Relaxed point defects in Ba4Sr4SbBi3Te2 (C2)

Each is one defect in a periodic cell, named by the atoms that it adds and removes. Nearby atoms may have rearranged, and its site needn't be the most stable one. Unless it was free, the lattice is the bulk crystal's, which may come from another functional.

One Te vacancy (Ba20Bi15Sb5Sr20Te9), relaxed in r2SCAN+rVV10:
69
Lattice="0 10.2996 0 -14.4726 -15.4494 7.2965 7.2523 15.4494 14.5992" pbc="T T T"
Ba -0.744 0.728 1.846
Sr -1.746 4.377 2.804
Bi -0.984 7.693 2.764
Bi -3.599 1.341 3.651
Bi -6.227 -2.6 4.531
Sr -5.458 4.384 4.475
Sr 1.869 9.559 4.551
Bi 1.054 12.843 4.564
Sr -10.048 -7.003 5.437
Sr -2.792 8.447 5.444
Ba -6.456 0.744 5.46
Ba 0.784 5.915 5.47
Te -10.015 0.001 6.313
Te -2.755 5.148 6.318
Ba -8.988 -3.342 6.489
Ba -1.735 1.8 6.513
Sb -14.465 -11.648 7.302
Sb -7.212 3.805 7.261
Sb 0.02 8.962 7.307
Ba -12.714 -8.501 8.078
Ba -5.466 -3.341 8.071
Ba 1.748 12.104 8.117
Te -11.684 -5.158 8.239
Te -4.454 0.005 8.27
Te 2.77 15.446 8.284
Sr -11.652 -1.872 9.136
Ba -8.001 0.739 9.109
Sr -4.421 3.295 9.148
Ba -0.767 5.891 9.128
Sr 2.779 8.421 9.219
Sr -8.945 -5.927 10.021
Bi -8.234 -2.602 10.043
Sr -1.756 9.53 10.107
Bi -1.002 12.848 10.071
Bi -10.836 -8.934 10.943
Bi -3.613 6.491 10.941
Bi 3.624 11.632 10.965
Sr -5.481 -0.756 11.784
Bi -6.247 2.56 11.837
Sr 1.763 14.676 11.81
Bi 0.989 7.689 11.877
Sr -10.037 -1.829 12.733
Ba -6.447 5.913 12.746
Sr -2.808 3.29 12.758
Ba 0.775 11.04 12.785
Sr 4.444 18.746 12.774
Te -2.782 10.296 13.63
Te 4.478 15.448 13.639
Ba -9.032 1.867 13.812
Ba -1.767 6.947 13.821
Ba 5.495 22.405 13.816
Sb -7.254 -1.344 14.583
Sb 0.006 14.102 14.605
Ba -5.494 1.803 15.377
Ba 1.768 17.243 15.395
Te -4.472 5.147 15.566
Te 2.794 10.292 15.577
Ba -8.03 5.885 16.389
Sr -4.431 8.447 16.44
Ba -0.765 11.042 16.426
Sr 2.83 13.591 16.445
Sr -8.994 -0.774 17.397
Bi -8.25 2.555 17.353
Bi -0.994 7.697 17.352
Sr -1.755 14.681 17.4
Bi -3.616 11.644 18.234
Sr -5.48 4.387 19.08
Bi -6.24 7.695 19.118
Ba -6.457 0.743 20.063
